Relaxed point defects in BaZnSiO4 (P63)

Each is one defect in a periodic cell, named by the atoms that it adds and removes. Nearby atoms may have rearranged, and its site needn't be the most stable one. Unless it was free, the lattice is the bulk crystal's, which may come from another functional.

Zn in place of one O atom (Ba18O71Si18Zn19, charge +3, atomic moments summing to 0.5 μB), loosely relaxed in r2SCAN:
126
Lattice="9.0965 0 -8.7279 -4.5482 7.8778 -8.7279 4.5482 7.8778 8.7279" pbc="T T T"
Ba 4.633 7.847 -15.245
Si 1.478 7.721 -13.711
Si 5.937 10.557 -13.658
Si 6.085 5.257 -13.562
O 6.082 6.805 -13.025
O 4.717 9.735 -12.958
O 2.638 7.302 -12.657
O 7.043 4.345 -12.593
O 2.628 10.561 -10.959
O 3.597 5.373 -10.882
Ba 4.63 7.893 -10.938
O -1.523 8.062 -10.906
Si 7.71 13.31 -9.584
Si 2.923 10.493 -9.351
Si 7.438 2.451 -9.329
Si 3.082 5.248 -9.345
Si -1.457 7.898 -9.283
Si 7.74 7.904 -9.204
O 7.38 11.783 -9.157
O 1.633 5.963 -9.149
O 7.567 6.286 -9.051
O 4.308 11.308 -9.03
O 6.242 3.471 -8.917
O -1.457 6.31 -8.926
O 3.124 8.944 -8.891
O -0.11 8.656 -8.804
O 6.336 8.665 -8.834
Zn 1.602 7.812 -8.557
O -2.8 8.579 -8.646
Zn 6.011 10.543 -8.553
O 1.655 11.206 -8.621
O 8.885 13.94 -8.642
Zn 6.044 5.348 -8.367
O 4.221 5.969 -8.436
O 7.583 1.203 -8.309
O 8.944 8.436 -8.222
Ba 0.126 5.257 -6.876
Ba 4.384 2.8 -6.769
Ba 9.003 5.228 -6.796
Ba -0.126 10.393 -6.763
Ba 8.906 10.748 -6.824
Ba 4.533 7.985 -6.684
Ba 4.499 13.064 -6.747
O 1.747 7.57 -6.632
O 6.066 10.697 -6.555
O 10.207 2.703 -6.537
O 6.241 5.852 -6.435
O 6.503 14.909 -6.403
O 5.955 1.472 -5.023
Si 1.431 2.661 -5.021
Si 1.503 7.821 -5.047
Si 10.502 7.824 -4.959
O 0.111 12.417 -4.964
Si 1.534 13.216 -5.042
Si 6.131 5.317 -4.899
Si 6.047 10.567 -4.92
O 9.094 7.086 -4.766
O 10.527 9.427 -4.843
O 9.106 12.537 -4.801
O 7.393 4.299 -4.715
O 0.098 7.084 -4.656
O 1.429 9.423 -4.722
O 1.411 4.232 -4.592
O 4.73 4.515 -4.641
O -1.749 9.815 -4.569
O 4.582 14.929 -4.634
O 2.813 1.952 -4.525
O 4.744 9.692 -4.473
O 10.539 4.248 -4.426
O 7.406 9.791 -4.44
O 2.744 12.318 -4.419
O 2.79 7.161 -4.292
O 6.005 12.076 -4.296
Zn 7.409 2.425 -4.194
Zn 3.016 5.248 -4.144
Zn 2.993 10.411 -4.119
Zn -1.487 7.973 -3.994
Zn 7.503 13.286 -4.024
Zn 7.563 7.971 -3.932
O 6.251 6.578 -3.844
Ba 8.753 5.018 -2.534
Ba 0.103 10.603 -2.513
Ba 9.085 10.852 -2.544
Ba 4.441 2.662 -2.352
Ba 0.078 5.427 -2.409
Ba 4.402 13.199 -2.416
O -0.844 13.352 -2.403
Ba 4.379 7.798 -2.253
O 3.062 5.138 -2.181
Zn 10.547 7.866 -2.224
O 2.78 10.114 -2.178
O 8.571 8.09 -2.083
O -0.992 8.177 -2.054
O 11.561 9.6 -2.085
O 10.933 6.462 -0.863
O -0.202 3.163 -0.781
Si 2.997 5.189 -0.556
Si 7.806 7.85 -0.594
Si 2.932 10.445 -0.586
O 7.544 6.253 -0.488
O 6.393 8.658 -0.533
O 4.298 11.303 -0.332
O 7.557 11.529 -0.285
O 1.595 11.286 -0.15
O 1.628 5.969 -0.12
O 2.983 3.642 -0.046
O 4.3 6.017 -0.021
Zn 5.992 10.47 0.067
Zn 1.371 2.606 0.247
O 3.054 9.007 0.195
Zn 6.056 5.246 0.257
Zn 1.566 13.162 0.387
O 8.848 8.372 0.542
Zn 1.658 7.766 0.577
Zn 10.696 7.829 0.628
Ba 4.813 7.908 1.942
O 6.432 5.683 2.134
O 5.936 10.451 2.074
O 1.989 13.081 2.328
O 2.266 7.154 2.596
O 4.689 9.718 4.318
O 5.94 6.801 4.414
Zn 3.063 5.177 4.539
Zn 7.518 7.946 4.567
Zn 2.954 10.38 4.72
Ba 4.861 7.983 6.542

Zn in place of one O atom (Ba18O71Si18Zn19, charge +1, atomic moments summing to 0.7 μB), loosely relaxed in r2SCAN:
126
Lattice="9.0965 0 -8.7279 -4.5482 7.8778 -8.7279 4.5482 7.8778 8.7279" pbc="T T T"
Ba 4.591 7.805 -15.217
Si 1.469 7.776 -13.676
Si 6.082 5.195 -13.567
Si 6.045 10.614 -13.624
O 4.757 9.705 -13.156
O 6.072 6.749 -13.052
O 2.657 7.294 -12.672
O 6.999 4.282 -12.568
Ba 4.637 7.939 -11.001
O 2.766 10.535 -11.003
O 3.677 5.389 -10.874
O 7.956 8.227 -10.866
O -1.549 8.138 -10.846
Si 3.078 5.252 -9.366
Si 2.948 10.493 -9.377
Si 7.446 2.516 -9.254
Si 7.65 7.901 -9.294
Si 7.708 13.102 -9.321
O 1.626 5.983 -9.231
O 7.478 6.274 -9.194
Si -1.5 7.95 -9.221
O 7.605 11.487 -9.072
O 6.245 13.795 -9.058
O 4.315 11.287 -8.969
O -1.511 6.347 -8.905
O 3.084 8.939 -8.908
O 6.202 3.464 -8.789
O 6.25 8.623 -8.83
O -0.156 8.682 -8.692
O 1.636 11.226 -8.749
O -2.852 8.62 -8.581
Zn 1.56 7.818 -8.546
Zn 6.03 10.526 -8.517
Zn 6.005 5.366 -8.368
O 4.169 5.947 -8.382
O 8.85 13.774 -8.352
O 7.602 1.196 -8.316
O 8.879 8.383 -8.337
Ba 0.143 5.228 -6.913
Ba 9.001 5.354 -6.934
Ba 4.405 2.745 -6.795
Ba 8.998 10.58 -6.796
Ba -0.171 10.653 -6.78
Ba 4.519 13.163 -6.829
O 1.79 7.412 -6.663
Ba 4.515 7.997 -6.692
O 6.304 5.956 -6.48
O 6.09 10.772 -6.532
O 6.454 15.068 -6.404
Si 1.512 7.804 -5.108
Si 1.447 2.67 -5.018
Si 6.173 5.358 -4.965
Si 1.434 13.241 -4.974
O 5.928 1.527 -4.877
Si 10.67 7.559 -4.949
O 1.439 9.424 -4.902
Si 6.053 10.593 -4.906
O 7.441 4.347 -4.769
O 4.766 4.546 -4.77
O 9.141 6.991 -4.78
O 9.093 12.5 -4.837
O -0.043 12.572 -4.794
O 0.13 7.054 -4.667
O 10.623 9.192 -4.689
O -1.7 9.704 -4.73
O 2.852 1.978 -4.562
O 1.453 4.251 -4.615
O 4.581 14.968 -4.579
O 4.731 9.726 -4.496
O 7.405 9.784 -4.454
Zn 7.488 2.486 -4.256
O 2.805 7.205 -4.304
O 2.617 12.322 -4.327
Zn 3.065 5.285 -4.211
Zn 2.954 10.413 -4.169
O 6.015 12.075 -4.219
Zn -1.489 7.92 -4.079
O 10.75 4.087 -4.005
Zn 7.657 7.944 -3.991
Zn 7.523 13.276 -4
O 6.258 6.602 -3.892
Ba -0.035 10.717 -2.618
Ba 8.839 5.071 -2.509
Ba 0.016 5.368 -2.471
Ba 9.13 10.847 -2.532
Ba 4.521 2.662 -2.416
Ba 4.334 13.219 -2.426
O 3.318 5.166 -2.277
Ba 4.417 7.827 -2.293
Zn 10.585 7.878 -2.277
O 2.712 10.11 -2.249
O 8.474 8.123 -2.089
O -0.842 13.327 -2.12
O 11.646 9.797 -2.045
Si 3.029 5.196 -0.677
Si 2.921 10.432 -0.667
O -0.234 3.325 -0.557
Si 7.787 7.852 -0.588
O 7.536 6.249 -0.458
O 1.636 5.996 -0.389
O 6.353 8.622 -0.445
O 4.299 11.289 -0.428
O 7.517 11.53 -0.315
O 2.961 3.638 -0.212
O 1.62 11.266 -0.152
O 4.273 6.003 0.013
O 3.091 8.984 0.077
Zn 5.969 10.452 0.062
Zn 6.042 5.26 0.244
Zn 1.367 2.658 0.323
Zn 1.622 7.788 0.397
Zn 1.574 13.113 0.445
Zn 10.744 7.732 0.461
O 8.87 8.348 0.52
Ba 4.69 7.875 1.984
O 5.888 10.448 2.077
O 1.339 3.098 2.244
O 6.322 5.569 2.169
O 2.061 7.237 2.256
O 2.074 12.973 2.359
O 5.947 6.862 4.421
O 4.74 9.742 4.382
Zn 7.504 7.986 4.617
Zn 2.956 10.308 4.743
Zn 2.915 5.64 4.774
Ba 4.75 7.93 6.613

Zn in place of one O atom (Ba18O71Si18Zn19, charge -1, atomic moments summing to 0.5 μB), loosely relaxed in r2SCAN:
126
Lattice="9.0965 0 -8.7279 -4.5482 7.8778 -8.7279 4.5482 7.8778 8.7279" pbc="T T T"
Ba 4.404 7.959 -15.552
Si 1.51 7.829 -13.86
Si 5.994 10.396 -13.769
Si 6.124 5.293 -13.733
O 2.857 7.15 -13.23
O 4.76 9.518 -13.148
O 6.152 6.471 -12.606
Ba 4.553 7.846 -10.964
O -1.202 8.028 -10.961
O 7.807 12.986 -11.014
O 7.047 3.062 -10.852
O 3.39 5.223 -10.949
O 7.351 8.364 -10.852
O 2.819 10.142 -10.945
Si -1.436 7.879 -9.36
Si 3.028 10.462 -9.362
Si 7.64 13.01 -9.386
Si 7.556 2.752 -9.339
Si 3.081 5.27 -9.349
Si 7.633 7.944 -9.293
O 4.423 11.278 -9.156
O 1.662 6.031 -9.102
O 7.581 6.317 -9.116
O 7.672 1.163 -9.006
O -1.475 6.286 -9.03
O -2.852 8.586 -8.952
O 6.245 13.728 -8.954
O 1.739 11.329 -8.867
O 3.064 3.734 -8.795
O 7.673 11.469 -8.835
O 8.895 13.88 -8.794
O 4.295 6.114 -8.657
O -0.183 8.641 -8.64
O 3.098 9.02 -8.602
Zn 6.036 5.377 -8.372
Zn 1.572 7.842 -8.406
O 6.414 8.599 -8.422
Zn 6.034 10.491 -8.408
O 6.531 3.486 -8.29
Ba 8.863 4.993 -6.9
Ba 4.564 13.196 -6.85
Ba 4.535 2.426 -6.808
Ba -0.047 5.282 -6.813
Ba 0.034 10.606 -6.791
Ba 9.14 10.198 -6.745
O 6.351 5.85 -6.488
O -2.829 6.024 -6.457
O 1.709 7.423 -6.509
Ba 4.531 7.927 -6.529
O 5.489 10.654 -6.523
Si 6.092 5.284 -4.98
Si 5.925 10.562 -4.955
Si 1.59 13.142 -4.988
Si 1.403 2.68 -4.887
O 4.713 4.416 -4.924
Si 1.514 7.791 -4.936
O 9.287 12.307 -4.884
O -1.659 4.336 -4.839
O -1.682 9.616 -4.846
O 7.309 9.707 -4.805
O 5.985 1.516 -4.667
O 2.797 1.844 -4.7
O 1.493 9.413 -4.722
O 0.247 12.279 -4.652
O 4.698 14.922 -4.674
O 7.392 4.374 -4.561
O 9.113 7.135 -4.529
O 10.465 9.471 -4.466
O 2.921 12.351 -4.489
O 0.118 7.112 -4.445
O 6.103 12.076 -4.396
O 10.595 3.979 -4.348
O 1.538 4.195 -4.32
O 2.812 7.158 -4.178
O 4.733 9.755 -4.175
Zn 7.689 13.157 -4.19
Zn 7.584 2.495 -4.149
Zn 3.153 5.245 -4.083
O 5.961 6.623 -4.062
Zn -1.624 7.868 -4.052
Zn 7.39 7.913 -4.061
Si 10.51 7.883 -4.059
Zn 2.943 10.475 -3.992
Ba 4.636 2.568 -2.459
Ba -0.171 5.276 -2.488
O 10.769 7.698 -2.486
Ba -0.127 10.49 -2.502
Ba 8.945 10.568 -2.458
Ba 9.188 5.237 -2.44
Ba 4.531 13.161 -2.445
O 3.815 5.065 -2.256
Ba 4.463 7.895 -2.183
O 7.221 8.431 -2.175
O 2.503 10.544 -2.069
O 1.821 6.057 -0.8
Si 3.212 5.222 -0.747
Si 7.598 8.021 -0.65
O -0.062 3.436 -0.466
Si 2.98 10.515 -0.506
O 4.445 11.261 -0.461
O 7.649 6.401 -0.44
Zn 10.696 7.804 -0.26
O 9.005 8.736 -0.28
O 0 8.533 -0.157
O 3.093 3.712 -0.132
O 4.357 6.095 0.05
O 3.124 8.973 0.003
Zn 1.556 2.601 0.155
Zn 6.126 5.351 0.176
O 6.429 8.657 0.291
Zn 6.032 10.555 0.315
O 1.914 11.332 0.423
Zn 1.533 13.215 0.432
Zn 1.676 7.604 0.459
O 10.684 7.775 1.974
O 1.129 2.647 2.09
O 6.316 5.515 2.139
Ba 4.746 7.943 2.082
O 5.594 10.644 2.249
Zn 2.137 6.781 2.694
Zn 3.022 5.271 4.395
O 6.02 6.751 4.421
Zn 7.581 7.89 4.584
O 4.732 9.726 4.573
Zn 2.951 10.487 4.727
Ba 4.523 7.729 6.462

Zn in place of one Si atom (Ba18O72Si17Zn19, charge -2), loosely relaxed in r2SCAN:
126
Lattice="9.0965 0 -8.7279 -4.5482 7.8778 -8.7279 4.5482 7.8778 8.7279" pbc="T T T"
Ba 4.528 7.957 -15.344
Si 6.107 5.335 -13.768
Si 1.493 7.811 -13.705
Si 6.001 10.504 -13.688
O 2.832 7.155 -13.051
O 4.783 9.708 -12.936
O 5.963 6.624 -12.772
O 3.52 5.108 -10.9
Ba 4.438 7.843 -10.907
O 7.037 8.511 -10.858
O 7.945 12.909 -10.875
O 7.113 2.934 -10.815
O 2.695 10.254 -10.802
Si 7.545 7.984 -9.395
Si 7.535 2.712 -9.262
Si 3.124 5.179 -9.317
O 7.556 6.355 -9.298
Si -1.477 7.967 -9.343
Si 7.664 13.047 -9.28
Si 3.021 10.477 -9.216
O 1.709 5.983 -9.143
O 4.457 11.234 -9.08
O 6.243 13.829 -9.058
O 7.669 1.118 -8.891
O -0.036 8.626 -8.938
O 3.022 3.67 -8.708
O 8.868 13.962 -8.656
O 4.32 6.035 -8.589
O 7.626 11.557 -8.627
O -2.7 8.612 -8.483
O 3.107 8.989 -8.533
O 1.827 11.363 -8.54
Zn 6.142 5.351 -8.384
Zn 1.618 7.755 -8.416
O 6.401 3.424 -8.335
O 6.5 8.587 -8.296
Zn 6.058 10.468 -8.3
Ba -0.085 5.183 -6.858
Ba 4.504 2.432 -6.804
Ba 0.026 10.319 -6.781
Ba 4.555 13.128 -6.846
Ba 9.178 5.379 -6.719
Ba 9.18 10.088 -6.743
O 10.126 2.745 -6.521
O 6.516 5.818 -6.524
O -2.713 5.982 -6.519
O 1.312 7.541 -6.474
Ba 4.597 7.867 -6.495
O 5.413 10.573 -6.441
O 4.734 4.445 -5.029
Si 6.138 5.287 -5.029
O 9.26 12.369 -4.988
Si 1.655 13.118 -4.992
Si 1.375 2.668 -4.941
Si 1.424 7.777 -4.861
Si 5.929 10.528 -4.896
O 2.973 12.157 -4.866
O 2.768 1.817 -4.787
Zn 10.628 7.741 -4.827
O -1.72 9.63 -4.819
O 7.307 9.666 -4.778
O 0.29 12.233 -4.827
O -1.666 4.447 -4.696
O 5.989 1.525 -4.619
O 1.594 4.239 -4.56
O 1.449 9.388 -4.585
O 7.362 4.374 -4.465
O 10.432 9.622 -4.513
O 4.668 14.968 -4.484
O 10.755 4.129 -4.384
O 9.023 6.792 -4.396
O 6.118 12.064 -4.386
O 2.823 7.135 -4.323
Zn 3.19 5.238 -4.156
O 5.912 6.659 -4.176
O 0.105 7.138 -4.155
Zn 7.498 7.838 -4.075
Zn 7.708 13.126 -4.117
Zn 7.541 2.523 -4.037
Zn -1.681 7.876 -3.967
O 4.761 9.751 -4.044
Zn 2.958 10.426 -4.021
O 1.747 14.281 -3.852
Ba -0.078 5.052 -2.487
Ba 9.151 5.146 -2.452
Ba -0.151 10.477 -2.522
Ba 9.003 10.461 -2.53
Ba 4.395 13.092 -2.523
Ba 4.565 2.559 -2.45
O 3.691 5.03 -2.263
O 2.83 0.516 -2.17
Ba 4.598 7.788 -2.22
O 7.272 8.337 -2.167
O 2.496 10.95 -2.151
Si 3.181 5.156 -0.713
O 1.757 5.933 -0.669
Si 7.596 7.943 -0.625
Si 2.979 10.628 -0.619
O -0.064 8.626 -0.49
O 4.472 11.283 -0.464
O 7.638 6.32 -0.414
O 3.061 9.023 -0.357
O 3.056 14.222 -0.431
O -0.109 3.425 -0.341
O 9.035 8.629 -0.264
O 3.101 3.648 -0.095
Zn 1.591 7.75 0.011
O 4.312 6.049 0.062
Zn 10.729 7.813 0.16
Zn 1.496 2.637 0.306
O 6.388 8.565 0.273
Zn 5.999 10.446 0.344
Zn 6.104 5.406 0.398
O 1.948 11.351 0.418
Zn 1.531 13.242 0.371
O 1.551 7.614 1.906
O 10.679 7.651 2.132
Ba 4.288 7.938 2.074
O 5.401 10.508 2.24
O 6.314 5.955 2.273
O 3.289 7.116 4.381
Zn 3.226 5.261 4.597
Zn 7.483 7.906 4.644
O 4.778 9.889 4.742
Zn 2.923 10.46 4.688
Ba 4.601 7.797 6.479

Zn in place of one Si atom (Ba18O72Si17Zn19, charge -1, atomic moments summing to 0.9 μB), loosely relaxed in r2SCAN:
126
Lattice="9.0965 0 -8.7279 -4.5482 7.8778 -8.7279 4.5482 7.8778 8.7279" pbc="T T T"
Ba 4.525 7.959 -15.341
Si 6.109 5.314 -13.754
Si 1.502 7.816 -13.704
Si 5.996 10.521 -13.688
O 2.849 7.159 -13.062
O 4.783 9.729 -12.927
O 5.993 6.594 -12.746
O 3.509 5.124 -10.901
Ba 4.446 7.858 -10.913
O 7.942 12.934 -10.901
O 7.099 2.936 -10.815
O 7.078 8.487 -10.838
O 2.686 10.281 -10.815
Si 7.561 7.979 -9.362
Si 7.533 2.709 -9.264
Si 3.115 5.192 -9.318
Si -1.473 7.959 -9.339
Si 7.664 13.055 -9.3
O 7.578 6.35 -9.246
Si 3.021 10.485 -9.23
O 1.696 5.978 -9.13
O 4.461 11.246 -9.108
O 6.241 13.832 -9.075
O 7.666 1.117 -8.895
O -0.039 8.627 -8.932
O 3.033 3.672 -8.728
O 7.636 11.555 -8.664
O 8.87 13.96 -8.668
O 4.309 6.048 -8.59
O 3.116 8.994 -8.556
O -2.71 8.594 -8.491
O 1.829 11.359 -8.539
Zn 6.115 5.357 -8.386
Zn 1.621 7.762 -8.421
O 6.415 3.435 -8.328
O 6.509 8.6 -8.282
Zn 6.056 10.481 -8.319
Ba -0.082 5.191 -6.853
Ba 4.509 2.433 -6.787
Ba 9.118 5.297 -6.825
Ba 9.159 10.128 -6.758
Ba 0.03 10.312 -6.778
Ba 4.549 13.142 -6.838
O 10.127 2.734 -6.527
O 6.487 5.825 -6.524
O -2.731 5.96 -6.506
O 1.318 7.552 -6.478
Ba 4.576 7.885 -6.504
O 5.431 10.595 -6.454
O 4.744 4.438 -4.988
Si 6.135 5.295 -5.024
O 9.269 12.332 -4.951
Si 1.654 13.125 -5
Si 1.377 2.663 -4.938
Zn 10.641 7.691 -4.884
Si 1.425 7.78 -4.864
Si 5.928 10.545 -4.904
O 2.77 1.816 -4.779
O -1.722 9.657 -4.79
O 7.32 9.7 -4.779
O 2.964 12.164 -4.841
O 0.276 12.257 -4.841
O -1.676 4.393 -4.707
O 6.001 1.533 -4.627
O 1.448 9.39 -4.579
O 1.583 4.233 -4.547
O 7.392 4.409 -4.479
O 8.999 6.888 -4.515
O 10.441 9.525 -4.46
O 4.684 14.968 -4.47
O 10.728 4.166 -4.411
O 6.112 12.075 -4.383
O 2.825 7.137 -4.326
Zn 3.179 5.237 -4.152
O 5.919 6.667 -4.166
O 0.104 7.134 -4.165
Zn 7.448 7.884 -4.098
O 4.768 9.748 -4.062
Zn 7.706 13.132 -4.118
Zn 7.539 2.545 -4.042
Zn -1.676 7.885 -3.968
Zn 2.962 10.421 -4.02
O 1.717 14.31 -3.883
Ba 4.557 2.556 -2.451
Ba -0.088 5.065 -2.497
Ba -0.137 10.474 -2.506
Ba 8.988 10.488 -2.473
Ba 4.388 13.082 -2.508
Ba 9.134 5.153 -2.439
O 3.663 5.045 -2.255
O 2.832 0.501 -2.168
Ba 4.578 7.804 -2.214
O 7.298 8.324 -2.184
O 2.505 10.884 -2.135
Si 3.176 5.152 -0.7
O 1.741 5.918 -0.626
Si 7.603 7.941 -0.633
Si 2.976 10.608 -0.593
O -0.105 3.416 -0.354
O 7.637 6.319 -0.425
O -0.047 8.621 -0.425
O 4.463 11.27 -0.444
O 3.06 14.215 -0.42
O 9.034 8.634 -0.259
O 3.062 9.006 -0.279
O 3.1 3.642 -0.09
Zn 1.606 7.733 0.012
O 4.312 6.05 0.062
Zn 10.727 7.813 0.165
O 6.38 8.568 0.243
Zn 1.501 2.616 0.296
Zn 6.012 10.456 0.343
Zn 6.106 5.395 0.383
O 1.931 11.344 0.421
Zn 1.533 13.241 0.375
O 1.578 7.536 1.923
O 10.679 7.647 2.133
Ba 4.376 7.933 2.057
O 5.418 10.505 2.238
O 6.328 5.949 2.258
O 3.259 7.134 4.363
Zn 3.218 5.256 4.585
Zn 7.5 7.904 4.646
O 4.77 9.866 4.724
Zn 2.921 10.441 4.712
Ba 4.629 7.809 6.504

Si in place of one O atom (Ba18O71Si19Zn18, charge +2), loosely relaxed in r2SCAN:
126
Lattice="9.0965 0 -8.7279 -4.5482 7.8778 -8.7279 4.5482 7.8778 8.7279" pbc="T T T"
Ba 4.47 8.017 -15.377
Si 1.506 7.78 -13.759
Si 6.198 5.383 -13.556
Si 6.066 10.517 -13.576
O 4.741 9.658 -13.167
O 2.848 7.203 -13.027
O 6.376 6.608 -12.477
O 7.381 2.589 -10.958
Ba 4.455 7.837 -10.964
O 3.291 5.19 -10.913
O -1.504 8.03 -10.904
O 2.787 10.166 -10.935
Si 7.55 13.201 -9.39
Si 7.513 2.621 -9.334
Si 3.03 5.217 -9.315
Si -1.477 7.903 -9.283
Si 2.964 10.441 -9.334
Si 7.825 7.93 -9.131
O 6.382 8.656 -9.135
O 4.317 11.322 -9.085
O 1.626 5.989 -9.01
O 7.694 6.324 -8.977
O 7.471 11.611 -9.005
O 8.884 3.405 -8.9
O 2.956 3.658 -8.851
O -1.444 6.316 -8.91
O 7.603 1.084 -8.809
O 6.205 3.413 -8.768
O 1.64 11.227 -8.813
O -2.861 8.579 -8.727
O -0.14 8.642 -8.72
O 4.287 6.019 -8.64
O 3.132 8.971 -8.639
Zn 5.967 10.459 -8.571
Zn 6.087 5.329 -8.472
O 8.704 13.915 -8.48
Zn 1.588 7.83 -8.371
O 8.741 8.605 -7.88
Ba 4.636 13.096 -6.881
Ba 4.432 2.678 -6.771
Ba -0.064 10.513 -6.755
Ba 9.034 5.105 -6.711
Ba 0.001 5.317 -6.729
Ba 8.885 11.018 -6.694
O 6.423 5.662 -6.592
Ba 4.557 7.833 -6.591
O 5.777 10.441 -6.575
O 6.233 15.314 -6.607
O 1.817 7.444 -6.466
O -2.904 5.915 -6.373
O 2.006 12.924 -6.372
Si 10.492 7.924 -5.22
Si 6.111 5.311 -5.035
Si 5.97 10.556 -4.952
Si 1.496 2.66 -4.903
O 4.684 4.554 -4.924
Si 1.564 7.749 -4.886
O 5.987 1.517 -4.797
O -0.018 12.389 -4.791
Si 1.496 13.003 -4.828
O 2.857 1.775 -4.71
O -1.638 4.352 -4.718
O 9.2 7.061 -4.727
O 10.427 9.464 -4.7
O 1.425 9.362 -4.622
O 7.394 9.863 -4.556
O 6.02 12.144 -4.574
O 7.37 4.403 -4.518
O 0.18 6.985 -4.487
O 9.348 12.462 -4.536
O 4.705 14.899 -4.506
O 6.076 6.77 -4.295
O -1.698 9.733 -4.319
O 1.634 4.095 -4.153
O 10.53 4.157 -4.24
Zn 7.584 7.984 -4.179
O 4.736 9.794 -4.19
Zn 7.526 2.511 -4.142
O 2.859 7.172 -4.076
Zn 7.592 13.175 -4.095
Zn 3.18 5.247 -3.874
Zn -1.316 7.951 -3.768
Zn 2.923 10.254 -3.828
O 2.448 12.142 -3.798
Ba 4.618 2.457 -2.464
Ba -0.251 5.069 -2.479
Ba -0.002 10.841 -2.5
Ba 8.838 5.304 -2.409
Ba 9.08 10.542 -2.36
Ba 4.787 7.78 -2.266
Ba 4.518 13.187 -2.35
O 4.278 5.056 -2.198
O 7.649 8.043 -2.183
O -1.082 13.363 -2.221
O -0.422 8.164 -1.809
O 2.52 9.515 -1.704
O 1.992 5.858 -1.357
Zn 1.532 7.704 -1.196
Si 3.351 5.115 -0.846
Si 7.584 7.931 -0.556
O 10.645 6.031 -0.458
Si 2.692 10.482 -0.356
O 3.044 3.607 -0.319
O 4.171 11.13 -0.321
O 1.513 11.59 -0.329
O 7.53 6.351 -0.15
O 6.2 8.633 -0.017
O 8.892 8.693 0.021
Zn 10.612 7.848 0.225
Zn 1.503 2.618 0.254
O 4.238 5.959 0.261
Zn 5.916 10.531 0.284
Zn 6.062 5.212 0.415
Zn 1.466 13.396 0.399
O 2.367 9.58 1.028
Si 1.33 8.203 1.093
O 1.578 2.767 2.249
Ba 4.75 7.844 2.186
O 5.811 10.759 2.225
O 2.782 7.202 3.973
O 5.996 6.701 4.35
O 4.765 9.664 4.371
Zn 2.965 10.369 4.515
Zn 2.928 5.385 4.611
Zn 7.55 7.833 4.601
Ba 4.615 7.947 6.464

Si in place of one O atom (Ba18O71Si19Zn18, charge +4), loosely relaxed in r2SCAN:
126
Lattice="9.0965 0 -8.7279 -4.5482 7.8778 -8.7279 4.5482 7.8778 8.7279" pbc="T T T"
Ba 4.52 7.808 -15.279
Si 1.516 7.822 -13.741
Si 6.14 5.342 -13.583
Si 6.039 10.621 -13.624
O 6.012 6.878 -13.006
O 2.83 7.266 -12.954
O 4.875 10.176 -12.62
O 3.448 5.259 -10.976
Ba 4.527 7.893 -10.963
O -1.626 8.146 -10.9
O 2.63 10.587 -10.94
Si 7.535 2.529 -9.397
Si 3.054 5.258 -9.408
Si -1.527 7.882 -9.293
Si 7.639 7.882 -9.28
Si 2.897 10.514 -9.34
O 7.431 11.479 -9.262
Si 7.694 13.086 -9.191
O 1.595 5.943 -9.149
O 7.527 6.265 -9.103
O 4.265 11.341 -8.989
O 3.091 3.7 -8.934
O 6.226 8.576 -8.866
O 3.072 8.972 -8.861
O 6.297 3.432 -8.836
O -0.155 8.587 -8.79
O 4.208 6.128 -8.657
O 1.593 11.227 -8.678
O 7.696 1.107 -8.611
Zn 1.591 7.784 -8.556
O -2.845 8.566 -8.606
Zn 5.928 10.452 -8.585
Zn 5.937 5.322 -8.546
O 8.869 8.494 -8.367
O 8.708 13.468 -7.992
Ba 8.749 5.098 -7.04
Ba 4.647 13.163 -6.878
Ba 4.505 2.745 -6.766
Ba 0.104 5.274 -6.834
Ba 0.086 10.253 -6.796
Ba 8.889 10.755 -6.803
Ba 4.533 7.927 -6.666
O 6.067 5.538 -6.576
O 1.735 7.657 -6.606
O 5.996 10.647 -6.61
O 6.286 15.271 -6.568
O 10.092 2.71 -6.428
O -2.522 5.432 -6.417
Si 1.511 2.683 -5.045
Si 6.077 5.298 -4.97
O 9.123 7.153 -5.003
Si 1.509 7.808 -5.003
Si 6.003 10.614 -4.976
O 10.718 9.396 -4.91
Si 1.42 13.222 -4.919
O 6.029 1.568 -4.824
Si 10.497 7.862 -4.819
O 9.252 12.442 -4.739
O 2.881 1.936 -4.587
O 1.475 4.23 -4.552
O 10.948 4.445 -4.609
O 7.458 4.49 -4.63
O 0.094 7.081 -4.648
O 1.43 9.395 -4.615
O -1.655 9.875 -4.608
O 4.77 4.436 -4.524
O 7.383 9.867 -4.499
O 5.963 12.163 -4.46
O 4.679 14.978 -4.513
O 4.697 9.79 -4.437
O 2.788 7.12 -4.267
O 6.045 6.765 -4.242
Zn 7.493 2.593 -4.135
Zn 3.073 5.221 -4.074
Zn 7.481 8.004 -4.091
Zn 7.575 13.215 -4.141
O -1.816 4.515 -4.039
Zn -1.511 7.984 -4.049
Zn 2.956 10.393 -3.96
O 2.164 12.204 -3.913
Ba 4.471 2.633 -2.352
Ba 8.791 5.133 -2.359
Ba 0.121 5.417 -2.434
Ba 9.119 10.658 -2.412
Ba 4.419 13.17 -2.401
Ba 4.479 7.743 -2.288
O 8.202 7.932 -2.282
Ba 0.197 10.441 -2.327
O 11.774 9.98 -2.227
O 3.167 5.101 -2.096
O -1.083 8.149 -2.119
O 2.799 9.869 -2.022
O -0.515 13.424 -1.839
Si 7.734 7.899 -0.709
O -0.133 3.33 -0.553
Si 3.041 5.214 -0.477
O 10.841 6.034 -0.516
O 6.311 8.678 -0.462
Si 2.963 10.401 -0.478
O 7.533 6.325 -0.302
O 4.322 11.272 -0.313
O 3.001 14.156 -0.297
O 1.648 6.043 -0.164
O 1.629 11.264 -0.111
O 3.004 3.705 0.138
O 4.33 6.073 0.067
Zn 6.065 10.536 0.065
Zn 1.548 7.879 0.194
O 8.91 8.611 0.154
Zn 6.061 5.24 0.345
Zn 10.687 7.854 0.262
Zn 1.436 2.592 0.352
Zn 1.544 13.141 0.429
O 3.007 9.035 0.458
Ba 4.975 8.026 1.898
O 6.007 10.528 2.052
O 6.476 5.274 2.29
Si 2.829 5.409 2.966
O 4.289 4.91 3.736
O 2.678 6.881 4.108
O 4.756 9.722 4.228
O 5.942 6.878 4.32
Zn 7.561 7.952 4.605
Zn 3.084 10.54 4.669
Zn 3.092 5.162 5.42
Ba 4.751 8.147 6.495
